Relaxed structures from a DFT study of interstitial O in amorphous In-Ga-Zn oxide (In:Ga:Zn = 3:1:1)

They can include metastable forms and reference structures, such as a clean host or a free molecule. Learned potentials proposed many of the starting structures, and made any amorphous part.

A periodic cell (Ga14In42O99Zn14), relaxed in r2SCAN:
169
Lattice="13.0419 0 0 0 13.0419 0 0 0 13.0419" pbc="T T T"
In 4.933 0.821 0.022
In 7.95 12.544 0.143
O 3.003 4.207 0.154
O 1.707 6.957 0.193
O 2.372 12.491 0.203
In 6.896 9.626 0.357
O 9.939 12.202 0.432
O 9.117 9.478 0.721
O 11.317 1.498 0.802
In 5 4.468 0.751
O 5.016 6.566 0.795
O 7.562 4.497 0.919
In 3.361 8.173 0.886
O 11.323 4.596 1.014
In 12.953 6.083 0.953
O 5.735 2.528 1.099
O 6.34 11.562 1.091
O 1.361 2.259 1.22
Ga 9.476 4.872 1.326
In 1.328 10.913 1.383
In 12.491 2.953 1.714
O 4.003 0.602 1.841
O 8.106 1.027 1.763
In 6.934 6.792 1.853
Ga 7.475 2.834 1.955
O 9.14 6.577 2.041
In 10.081 10.726 2.046
Zn 2.337 3.84 2.079
O 3.277 10.169 2.075
Zn 2.134 0.924 2.367
O 6.664 8.8 2.35
In 4.726 11.727 2.375
O 9.305 3.386 2.5
O 0.624 4.622 2.474
O 12.71 10.339 2.55
In 10.089 1.226 2.568
O 4.08 4.208 2.714
O 12.799 7.153 2.8
O 3.192 7.412 2.803
O 1.466 12.329 2.915
In 4.747 2.065 3.246
O 10.888 12.388 3.217
O 8.362 11.383 3.33
Zn 7.465 0.165 3.532
O 11.668 2.342 3.574
O 6.656 2.745 3.639
O 6.288 5.865 3.606
Zn 9.637 7.473 3.597
O 10.322 9.245 3.555
O 5.601 0.105 3.833
O 2.788 1.98 3.909
Ga 0.088 5.711 3.884
In 12.333 8.87 3.883
In 3.56 9.146 3.886
In 12.806 12.053 3.934
In 4.178 5.935 3.967
In 7.158 9.831 4.112
O 5.114 10.533 4.189
Zn 10.36 3.765 4.358
O 9.023 0.844 4.567
O 11.532 5.31 4.677
In 6.665 4.296 5.019
O 1.533 5.753 5.069
O 1.959 9.684 5.149
In 9.771 11.897 5.113
Zn 12.383 1.97 5.388
O 8.701 4.001 5.359
O 3.768 7.545 5.356
Zn 5.021 12.107 5.429
O 4.663 4.576 5.549
O 9.541 7.346 5.507
O 0.369 0.262 5.617
O 12.775 7.941 5.638
O 6.773 8.41 5.605
O 11.767 11.214 5.65
In 2.34 1.311 5.835
O 8.423 10.519 5.92
O 3.167 12.459 5.882
O 0.924 2.852 5.999
In 1.78 7.718 6.044
Zn 8.691 5.757 6.201
O 10.901 2.675 6.344
In 8.951 1.877 6.444
Ga 1.179 4.562 6.441
In 11.362 6.645 6.387
Zn 5.086 8.463 6.408
Ga 2.613 10.84 6.48
Zn 8.467 8.694 6.558
O 4.059 2.107 6.828
O 6.188 12.769 6.759
O 6.955 2.489 6.938
Ga 12.846 12.064 6.928
O 7.005 5.538 7.073
O 4.222 10.162 7.079
Ga 4.153 3.957 7.179
O 9.35 12.889 7.172
Zn 7.702 11.723 7.281
Ga 5.605 1.291 7.441
O 12.761 5.245 7.385
O 10.034 5.478 7.589
O 1.141 10.955 7.582
O 2.468 4.45 7.723
O 1.718 7.399 8.058
In 11.189 3.753 8.158
O 4.683 7.7 8.205
O 8.374 8.06 8.371
O 12.181 12.923 8.382
In 7.361 3.942 8.452
O 11.437 7.791 8.466
O 9.273 2.804 8.61
In 6.567 6.923 8.63
O 5.21 4.175 8.664
O 1.78 1.154 8.797
Zn 1.651 3.119 8.944
O 6.958 10.862 8.853
In 13.02 6.503 9.048
In 4.995 9.877 9.031
In 10.248 12.564 9.129
O 12.706 2.835 9.249
O 5.251 1.069 9.259
Ga 3.077 7.54 9.321
O 9.998 10.519 9.268
In 9.712 6.602 9.368
Zn 1.337 10.281 9.4
Ga 12.975 1.045 9.662
Ga 11.178 9.206 9.687
In 3.337 0.225 9.849
O 7.859 5.639 9.841
O 11.363 5.323 9.946
O 3.032 9.327 9.875
O 8.516 0.29 10.012
In 8.175 9.573 10.077
O 6.316 8.423 10.194
Ga 8.764 2.066 10.293
O 4.63 11.575 10.259
In 6.562 12.472 10.282
O 7.113 2.97 10.372
O 12.819 9.566 10.361
In 4.843 3.228 10.479
O 2.628 3.793 10.499
O 1.897 11.802 10.479
O 1.169 6.963 10.586
O 3.83 6.611 10.724
O 11.341 0.365 10.804
O 9.854 8.274 10.771
O 0.719 1.172 11.4
O 3.766 1.642 11.531
O 9.566 3.103 11.575
Zn 3.547 10.361 11.648
In 7.818 4.536 11.747
In 2.269 5.55 11.7
O 7.528 10.865 11.67
In 11.278 4.344 11.799
O 5.684 4.783 11.772
In 5.554 7.168 11.795
Ga 1.048 12.473 11.902
O 6.666 0.601 12.018
In 0.479 8.406 11.987
In 1.868 2.678 12.212
O 0.304 4.408 12.339
O 9.555 5.611 12.467
O 4.792 9.064 12.63
Ga 11.353 0.064 12.658
O 7.413 7.539 12.827
O 1.897 9.657 12.816
O 3.698 12.007 12.831
O 11.858 7.521 12.89
In 9.694 7.708 12.888
O 12.779 11.917 13.009

A periodic cell (Ga14In42O99Zn14), relaxed in HSE06:
169
Lattice="13.0419 0 0 0 13.0419 0 0 0 13.0419" pbc="T T T"
O 3.004 4.223 0.131
In 7.936 12.536 0.142
O 1.704 6.957 0.2
O 2.381 12.49 0.193
In 6.918 9.612 0.361
O 9.913 12.187 0.445
In 4.989 4.481 0.745
O 9.128 9.463 0.71
O 11.312 1.462 0.829
O 5.034 6.564 0.797
O 7.59 4.455 0.885
In 12.948 6.062 0.937
In 3.345 8.188 0.886
O 11.317 4.568 0.994
O 5.719 2.545 1.09
O 6.373 11.523 1.111
O 1.35 2.284 1.192
Ga 9.475 4.857 1.32
In 1.334 10.936 1.393
In 12.476 2.93 1.715
O 4.027 0.588 1.816
O 8.109 1.02 1.767
In 6.938 6.802 1.846
Ga 7.484 2.825 1.939
Zn 2.33 3.858 2.056
O 9.118 6.545 2.051
O 3.276 10.209 2.092
In 10.001 10.723 2.071
Zn 2.154 0.941 2.319
O 6.726 8.796 2.363
In 4.755 11.725 2.364
O 9.307 3.376 2.504
O 0.604 4.602 2.462
In 10.089 1.205 2.581
O 12.807 10.314 2.626
O 4.07 4.235 2.701
O 12.794 7.109 2.785
O 3.236 7.444 2.796
O 1.376 12.404 2.863
In 4.761 2.063 3.208
O 10.868 12.353 3.225
O 8.344 11.37 3.364
Zn 7.471 0.165 3.543
O 10.34 9.214 3.512
O 11.657 2.328 3.57
O 6.649 2.755 3.613
O 6.296 5.868 3.592
Zn 9.615 7.46 3.599
O 5.6 0.106 3.808
In 12.329 8.815 3.847
O 2.82 1.978 3.871
Ga 0.08 5.68 3.877
In 3.542 9.166 3.891
In 12.789 12.034 3.947
In 4.203 5.949 3.955
In 7.139 9.827 4.133
O 5.111 10.528 4.181
Zn 10.341 3.756 4.354
O 9.03 0.837 4.588
O 11.531 5.293 4.681
In 6.673 4.3 4.985
O 1.509 5.75 5.072
In 9.771 11.907 5.144
O 1.981 9.666 5.189
O 3.758 7.538 5.343
Zn 12.379 1.975 5.392
O 8.681 4.004 5.364
Zn 5.006 12.122 5.407
O 4.694 4.584 5.541
O 9.546 7.329 5.511
O 0.373 0.263 5.615
O 12.774 7.93 5.621
O 6.768 8.431 5.627
O 11.753 11.257 5.677
In 2.348 1.306 5.772
O 0.943 2.85 5.947
O 8.441 10.52 5.929
O 3.151 12.449 5.857
In 1.776 7.701 6.044
Zn 8.694 5.745 6.232
O 10.892 2.672 6.356
Ga 1.175 4.549 6.436
In 11.373 6.633 6.374
Zn 5.064 8.458 6.412
In 8.953 1.868 6.469
Ga 2.618 10.842 6.502
Zn 8.481 8.691 6.556
O 6.2 12.766 6.717
O 4.069 2.078 6.788
Ga 12.85 12.089 6.942
O 6.969 2.466 6.965
Ga 4.158 3.922 7.146
O 7.009 5.543 7.108
O 4.221 10.165 7.105
O 9.347 12.896 7.202
Zn 7.696 11.72 7.284
Ga 5.609 1.269 7.434
O 12.771 5.245 7.391
O 10.062 5.491 7.591
O 1.143 10.978 7.594
O 2.477 4.408 7.692
O 1.74 7.368 8.054
In 11.185 3.756 8.161
O 4.712 7.707 8.221
O 8.388 8.07 8.382
O 12.176 12.931 8.4
In 7.337 3.936 8.457
O 11.448 7.798 8.477
O 9.265 2.827 8.613
O 5.192 4.12 8.649
In 6.597 6.944 8.641
O 1.788 1.153 8.848
Zn 1.655 3.112 8.942
O 6.96 10.867 8.868
In 13.021 6.511 9.044
In 5.001 9.883 9.042
O 5.258 1.004 9.237
O 12.7 2.83 9.229
In 10.25 12.564 9.156
Ga 3.096 7.552 9.313
O 10.002 10.527 9.302
In 9.721 6.606 9.363
Zn 1.331 10.303 9.419
Ga 12.978 1.05 9.672
Ga 11.178 9.206 9.7
O 7.871 5.643 9.838
In 3.35 0.222 9.866
O 11.364 5.333 9.943
O 3.035 9.332 9.869
O 8.519 0.306 10.03
In 8.179 9.581 10.086
O 6.325 8.426 10.205
Ga 8.755 2.085 10.287
O 4.636 11.563 10.269
In 6.562 12.472 10.282
O 7.102 2.983 10.379
O 12.816 9.563 10.379
In 4.815 3.29 10.493
O 2.61 3.828 10.499
O 1.895 11.821 10.497
O 1.145 6.973 10.592
O 3.824 6.629 10.732
O 11.347 0.339 10.827
O 9.851 8.27 10.769
O 0.709 1.193 11.416
O 3.772 1.685 11.508
O 9.57 3.126 11.555
In 7.823 4.545 11.736
In 2.258 5.578 11.695
Zn 3.546 10.365 11.657
O 7.532 10.857 11.676
In 11.267 4.369 11.791
O 5.688 4.802 11.773
In 5.546 7.185 11.805
Ga 1.04 12.497 11.914
O 6.643 0.57 12.03
In 0.475 8.409 11.999
In 1.845 2.715 12.193
O 0.292 4.438 12.322
O 9.556 5.625 12.467
Ga 11.341 0.033 12.678
O 4.783 9.059 12.651
O 7.406 7.543 12.83
O 1.888 9.648 12.846
O 3.675 12.052 12.787
O 11.864 7.519 12.9
In 9.703 7.707 12.877
In 4.913 0.858 13.039
O 12.782 11.907 13.01

A periodic cell (Ga14In42O99Zn14, charge -1, net moment 1 μB), relaxed in r2SCAN:
169
Lattice="13.0419 0 0 0 13.0419 0 0 0 13.0419" pbc="T T T"
O 3.055 4.289 0.142
In 7.942 12.565 0.122
O 1.681 6.967 0.23
In 6.897 9.641 0.367
O 9.969 12.2 0.36
O 9.085 9.441 0.699
O 11.362 1.44 0.797
In 5.053 4.448 0.798
O 5.001 6.569 0.829
O 7.536 4.418 0.923
In 12.936 5.993 0.91
In 3.324 8.21 0.913
O 11.321 4.488 0.996
O 6.23 11.592 0.999
O 5.651 2.441 1.136
O 1.466 2.309 1.215
Ga 9.475 4.817 1.346
In 1.157 10.917 1.347
O 12.249 9.908 1.633
In 12.547 2.859 1.729
O 3.886 0.486 1.848
O 8.127 0.978 1.763
In 6.929 6.816 1.865
In 10.161 10.678 1.943
Ga 7.456 2.763 1.951
Zn 2.354 3.932 2.031
O 9.123 6.527 2.071
O 3.23 10.277 2.087
O 6.657 8.824 2.356
In 4.764 11.697 2.445
O 0.831 12.691 2.391
Zn 2.103 0.966 2.535
In 10.134 1.131 2.549
O 9.3 3.326 2.501
O 0.614 4.572 2.488
O 12.657 7.007 2.721
O 4.069 4.214 2.754
O 3.153 7.459 2.823
In 4.729 2.021 3.224
O 10.923 12.269 3.214
O 8.329 11.359 3.305
O 0.703 10.214 3.418
Zn 7.485 0.14 3.564
O 11.673 2.282 3.576
O 6.644 2.714 3.639
O 6.286 5.861 3.59
Zn 9.608 7.484 3.604
In 12.286 8.809 3.614
O 10.272 9.269 3.595
O 5.612 0.09 3.819
Ga 0.07 5.678 3.891
In 3.427 9.215 3.901
In 4.179 5.978 3.987
In 12.859 12.053 4.027
O 2.853 1.828 4.069
In 7.141 9.824 4.141
O 5.084 10.511 4.246
Zn 10.362 3.717 4.328
O 9.069 0.797 4.564
O 11.552 5.222 4.725
In 6.681 4.287 4.993
O 1.552 5.744 5.039
In 9.777 11.821 5.074
O 8.713 3.983 5.337
Zn 12.413 1.955 5.387
O 3.762 7.565 5.365
O 2.104 9.694 5.41
O 9.537 7.32 5.513
O 12.777 7.867 5.454
Zn 5.017 12.114 5.453
O 4.714 4.641 5.571
O 6.739 8.406 5.63
O 0.435 0.254 5.652
O 11.734 11.282 5.727
O 8.419 10.497 5.937
O 0.927 2.877 5.983
In 1.746 7.713 6.047
O 3.207 12.483 6.023
In 2.357 1.338 6.097
Zn 8.726 5.713 6.205
In 8.991 1.834 6.449
O 10.926 2.64 6.364
Ga 1.202 4.579 6.432
In 11.391 6.651 6.361
Zn 5.039 8.525 6.44
Zn 8.449 8.658 6.554
O 6.31 12.818 6.637
Ga 2.686 10.877 6.687
O 4.183 2.167 6.812
O 7.03 2.51 6.953
Ga 12.856 12.072 6.971
O 7.044 5.55 7.098
Ga 4.21 4.003 7.192
O 4.339 10.254 7.213
O 9.337 12.885 7.23
Zn 7.715 11.704 7.306
Ga 5.691 1.29 7.397
O 12.796 5.262 7.406
O 10.078 5.468 7.586
O 1.12 10.954 7.646
O 2.508 4.472 7.696
O 1.701 7.419 8.069
In 11.243 3.734 8.164
O 4.662 7.74 8.252
O 8.357 8.074 8.386
O 12.183 13.002 8.366
O 1.924 1.278 8.547
In 7.406 3.953 8.467
O 11.44 7.81 8.464
O 9.315 2.807 8.647
In 6.544 6.931 8.642
O 5.252 4.223 8.692
O 6.945 10.904 8.901
Zn 1.659 3.188 8.958
In 13.02 6.527 9.075
O 5.322 0.985 9.191
In 4.991 9.889 9.172
In 10.27 12.598 9.155
O 12.759 2.805 9.269
In 9.716 6.608 9.343
O 10.005 10.545 9.299
Ga 3.028 7.619 9.361
Zn 1.294 10.356 9.505
In 3.356 0.278 9.734
Ga -0.001 0.987 9.699
Ga 11.171 9.214 9.702
O 7.872 5.652 9.855
O 2.993 9.405 9.938
O 11.37 5.324 9.953
O 8.551 0.288 10.134
In 8.182 9.595 10.089
O 6.325 8.436 10.238
O 1.615 12.137 10.169
Ga 8.791 2.076 10.315
In 6.553 12.512 10.3
O 7.124 2.97 10.383
O 12.792 9.563 10.415
O 4.58 11.616 10.386
In 4.861 3.301 10.509
O 2.652 3.885 10.488
O 1.183 7.036 10.598
O 3.837 6.682 10.74
O 11.403 0.407 10.796
O 9.84 8.27 10.766
O 0.838 1.26 11.396
O 3.794 1.694 11.448
O 9.571 3.106 11.606
In 2.289 5.628 11.707
O 7.528 10.872 11.689
In 11.277 4.345 11.805
In 7.823 4.536 11.757
O 5.701 4.819 11.8
In 5.543 7.182 11.837
Zn 3.567 10.49 11.836
Ga 1.37 12.594 11.926
O 6.546 0.584 12.065
In 0.428 8.427 12.063
In 1.907 2.781 12.207
O 0.326 4.453 12.314
O 9.537 5.588 12.51
Ga 11.462 0.023 12.63
O 4.781 9.11 12.682
O 3.003 12.228 12.693
O 11.822 7.382 12.791
O 7.398 7.523 12.848
O 12.973 11.964 12.825
In 9.687 7.68 12.878
O 1.897 9.647 12.852
In 4.731 0.657 13.026

A periodic cell (Ga14In42O99Zn14, charge -1, net moment 1 μB), relaxed in HSE06:
169
Lattice="13.0419 0 0 0 13.0419 0 0 0 13.0419" pbc="T T T"
O 3.051 4.292 0.121
In 7.943 12.546 0.133
O 1.679 6.98 0.239
In 6.936 9.623 0.384
O 9.962 12.195 0.383
O 9.115 9.431 0.705
O 11.359 1.43 0.822
In 5.038 4.466 0.792
O 5.023 6.569 0.832
O 7.561 4.39 0.893
In 12.927 6.01 0.915
In 3.31 8.233 0.919
O 11.311 4.499 0.989
O 5.642 2.468 1.113
O 6.306 11.534 1.058
O 1.435 2.331 1.192
Ga 9.466 4.818 1.343
In 1.137 10.912 1.365
O 12.224 9.904 1.619
In 12.522 2.873 1.729
O 3.919 0.481 1.81
O 8.136 0.98 1.763
Ga 7.468 2.761 1.93
In 6.932 6.821 1.865
Zn 2.344 3.94 2.016
In 10.14 10.675 1.975
O 9.098 6.504 2.091
O 3.217 10.29 2.102
Zn 2.119 0.963 2.442
O 6.724 8.811 2.376
In 4.773 11.688 2.41
O 0.863 12.671 2.423
O 9.301 3.329 2.504
O 0.599 4.577 2.476
In 10.134 1.129 2.562
O 4.06 4.237 2.737
O 12.676 7.013 2.733
O 3.205 7.481 2.819
In 4.747 2.014 3.173
O 10.917 12.272 3.225
O 8.348 11.35 3.34
O 0.633 10.22 3.391
Zn 7.494 0.131 3.561
O 11.663 2.287 3.575
O 6.638 2.72 3.606
O 6.292 5.857 3.583
Zn 9.592 7.474 3.614
O 10.29 9.243 3.59
In 12.285 8.788 3.652
O 5.611 0.087 3.779
Ga 0.064 5.666 3.889
In 3.426 9.221 3.908
O 2.87 1.844 3.985
In 4.204 5.98 3.98
In 12.848 12.054 4.029
In 7.139 9.832 4.152
O 5.086 10.507 4.216
Zn 10.338 3.718 4.329
O 9.069 0.796 4.588
O 11.547 5.219 4.721
In 6.686 4.279 4.955
O 1.527 5.737 5.049
In 9.777 11.837 5.096
O 8.688 3.988 5.349
Zn 12.4 1.971 5.397
O 3.761 7.54 5.358
O 2.118 9.657 5.423
Zn 5.01 12.12 5.414
O 9.537 7.301 5.526
O 12.778 7.858 5.483
O 0.431 0.261 5.644
O 4.737 4.612 5.557
O 6.743 8.437 5.642
O 11.729 11.316 5.737
O 0.951 2.865 5.946
O 8.44 10.507 5.949
In 2.371 1.327 5.962
O 3.187 12.464 5.96
In 1.754 7.69 6.055
Zn 8.713 5.705 6.244
O 10.91 2.643 6.383
Ga 1.191 4.563 6.433
In 11.392 6.631 6.356
Zn 5.029 8.516 6.439
In 8.985 1.825 6.479
Zn 8.464 8.665 6.553
O 6.312 12.807 6.594
Ga 2.685 10.87 6.671
O 4.156 2.115 6.8
O 7.025 2.479 6.981
Ga 12.86 12.092 6.979
O 7.035 5.552 7.141
Ga 4.204 3.954 7.161
O 4.328 10.251 7.222
Zn 7.711 11.71 7.309
O 9.336 12.898 7.268
Ga 5.682 1.255 7.391
O 12.798 5.253 7.413
O 10.095 5.478 7.595
O 1.13 10.975 7.639
O 2.513 4.435 7.67
O 1.727 7.374 8.071
In 11.224 3.736 8.179
O 4.695 7.736 8.258
O 8.373 8.084 8.395
O 12.187 12.995 8.388
In 7.368 3.942 8.477
O 11.447 7.811 8.478
O 1.877 1.266 8.665
O 9.293 2.83 8.651
O 5.221 4.156 8.677
In 6.578 6.955 8.656
O 6.949 10.903 8.912
Zn 1.656 3.19 8.955
In 13.019 6.529 9.069
O 5.317 0.886 9.16
In 4.993 9.898 9.17
In 10.279 12.603 9.191
O 12.741 2.818 9.261
In 9.722 6.612 9.344
Ga 3.063 7.612 9.345
O 10.011 10.555 9.331
Zn 1.302 10.35 9.497
Ga 0.04 1.006 9.681
Ga 11.172 9.216 9.71
In 3.363 0.27 9.767
O 7.88 5.655 9.856
O 3.004 9.387 9.918
O 11.366 5.34 9.959
O 8.55 0.307 10.149
In 8.186 9.603 10.096
O 6.329 8.443 10.244
O 1.666 12.095 10.208
Ga 8.773 2.095 10.316
In 6.56 12.498 10.309
O 7.105 2.984 10.398
O 12.793 9.561 10.417
O 4.597 11.593 10.403
In 4.809 3.395 10.534
O 2.619 3.928 10.495
O 1.153 7.03 10.607
O 11.414 0.392 10.815
O 3.833 6.686 10.752
O 9.838 8.27 10.765
O 0.84 1.258 11.406
O 3.801 1.747 11.421
O 9.571 3.137 11.588
In 7.827 4.549 11.747
In 2.274 5.656 11.717
O 7.546 10.858 11.701
In 11.264 4.377 11.805
O 5.706 4.85 11.805
In 5.535 7.212 11.849
Zn 3.574 10.509 11.844
Ga 1.369 12.596 11.935
O 6.531 0.533 12.088
In 0.434 8.431 12.054
In 1.863 2.813 12.189
O 0.306 4.474 12.319
O 9.534 5.61 12.511
Ga 11.457 0.017 12.644
O 4.771 9.11 12.708
O 3.027 12.271 12.671
O 11.833 7.406 12.809
O 7.395 7.538 12.852
In 9.699 7.69 12.864
O 1.881 9.658 12.868
O 12.984 11.981 12.856
In 4.713 0.716 12.989

A periodic cell (Ga14In42O99Zn14, charge -2), relaxed in r2SCAN:
169
Lattice="13.0419 0 0 0 13.0419 0 0 0 13.0419" pbc="T T T"
In 7.96 12.559 0.119
O 3.027 4.363 0.159
O 10.015 12.18 0.215
O 1.583 7.03 0.34
In 6.913 9.647 0.39
O 9.127 9.408 0.681
O 11.353 1.453 0.819
In 5.036 4.472 0.83
O 7.513 4.406 0.948
In 12.853 5.982 0.925
O 4.981 6.594 0.864
In 3.335 8.241 0.929
O 11.279 4.452 0.993
O 6.25 11.59 1.007
O 1.45 2.37 1.244
O 5.635 2.46 1.151
O 12.468 9.641 1.202
In 1.234 10.935 1.31
Ga 9.443 4.8 1.37
In 10.565 10.578 1.546
O 8.133 0.939 1.785
In 12.525 2.88 1.769
O 3.892 0.499 1.865
In 6.947 6.818 1.888
Ga 7.456 2.733 1.967
O 3.297 10.296 2.021
Zn 2.31 4.019 2.05
O 9.124 6.523 2.087
O 6.634 8.814 2.35
O 0.848 12.699 2.372
Zn 2.101 0.997 2.529
O 9.289 3.297 2.514
O 0.57 4.659 2.519
In 4.8 11.704 2.462
In 10.144 1.069 2.572
O 12.216 6.92 2.723
O 4.036 4.233 2.769
O 3.025 7.522 2.848
O 11.021 12.144 3.008
In 4.715 2.02 3.258
In 12.544 8.839 3.366
O 0.964 10.226 3.408
O 8.165 11.302 3.352
Zn 9.908 7.554 3.478
O 10.526 9.404 3.452
O 11.665 2.243 3.592
O 6.25 5.867 3.584
Zn 7.476 0.103 3.657
O 6.639 2.698 3.656
O 5.587 0.086 3.86
In 3.145 9.334 3.906
Ga 0.006 5.769 3.957
In 4.145 6.02 3.978
In 12.946 11.994 4.019
O 2.837 1.818 4.098
In 7.007 9.777 4.166
O 4.956 10.484 4.274
Zn 10.363 3.687 4.359
O 9.163 0.633 4.561
In 9.834 11.447 4.716
O 11.59 5.128 4.843
In 6.678 4.305 4.984
O 1.584 5.666 5.02
O 12.879 7.687 5.232
O 8.703 4.007 5.309
O 3.755 7.57 5.345
Zn 12.386 1.901 5.409
O 9.613 7.361 5.414
Zn 4.974 12.066 5.501
O 0.43 0.222 5.65
O 4.711 4.638 5.555
O 2.088 9.608 5.649
O 6.706 8.407 5.691
O 11.756 11.248 5.658
O 0.886 2.826 6.035
O 8.508 10.448 5.957
In 2.348 1.32 6.125
Zn 8.761 5.755 6.124
In 1.787 7.598 6.103
O 3.165 12.453 6.082
In 9.001 1.723 6.437
O 10.891 2.614 6.362
Ga 1.168 4.538 6.426
In 11.426 6.688 6.364
Zn 4.967 8.569 6.435
Zn 8.473 8.618 6.523
O 6.353 12.787 6.58
O 4.207 2.134 6.802
Ga 2.661 10.865 6.824
O 7.059 2.479 6.941
Ga 12.811 12.049 6.965
O 7.083 5.554 7.063
Ga 4.212 3.975 7.162
O 4.377 10.312 7.25
Zn 7.783 11.686 7.274
Ga 5.726 1.246 7.368
O 12.812 5.29 7.433
O 9.257 12.952 7.444
O 10.079 5.501 7.547
O 2.512 4.439 7.661
O 1.066 10.978 7.736
In 11.227 3.745 8.143
O 1.695 7.353 8.127
O 4.641 7.744 8.259
O 12.171 13.023 8.344
In 7.419 3.948 8.439
O 8.358 8.067 8.361
O 11.472 7.828 8.46
O 1.937 1.308 8.58
In 6.535 6.934 8.598
O 9.314 2.84 8.684
O 5.254 4.236 8.663
O 6.963 10.918 8.901
Zn 1.659 3.232 8.977
O 5.35 0.916 9.152
O 12.768 2.826 9.229
In 13.014 6.516 9.156
In 5.015 9.9 9.194
In 10.279 12.618 9.233
In 9.697 6.607 9.314
O 10.014 10.554 9.325
Ga 3.017 7.654 9.396
Ga 0.053 1.006 9.65
Zn 1.248 10.373 9.607
Ga 11.174 9.215 9.722
In 3.386 0.294 9.75
O 7.853 5.65 9.838
O 11.332 5.309 9.939
O 2.991 9.45 9.89
In 8.185 9.598 10.077
O 6.334 8.424 10.226
O 1.617 12.184 10.182
O 8.586 0.288 10.313
Ga 8.772 2.088 10.332
In 6.578 12.516 10.313
O 7.092 2.979 10.377
O 4.594 11.62 10.425
In 4.814 3.409 10.511
O 2.623 3.981 10.505
O 12.734 9.629 10.525
O 1.1 7.151 10.694
O 9.819 8.253 10.742
O 11.463 0.472 10.774
O 3.792 6.724 10.795
O 0.853 1.327 11.388
O 3.806 1.761 11.433
O 9.549 3.099 11.637
O 7.538 10.855 11.701
In 11.238 4.369 11.811
In 7.795 4.524 11.755
O 5.687 4.863 11.822
In 2.2 5.731 11.767
In 5.534 7.202 11.849
Zn 3.588 10.518 11.85
Ga 1.382 12.669 11.933
O 6.53 0.576 12.091
In 1.893 2.852 12.218
O 0.297 4.471 12.317
In 0.269 8.562 12.287
O 9.483 5.553 12.518
Ga 11.493 0.106 12.594
O 11.736 7.226 12.685
O 4.81 9.12 12.682
O 3.01 12.295 12.695
In 9.644 7.629 12.845
O 1.973 9.673 12.787
O 12.988 12.038 12.835
O 7.389 7.518 12.862
In 4.72 0.705 13.034
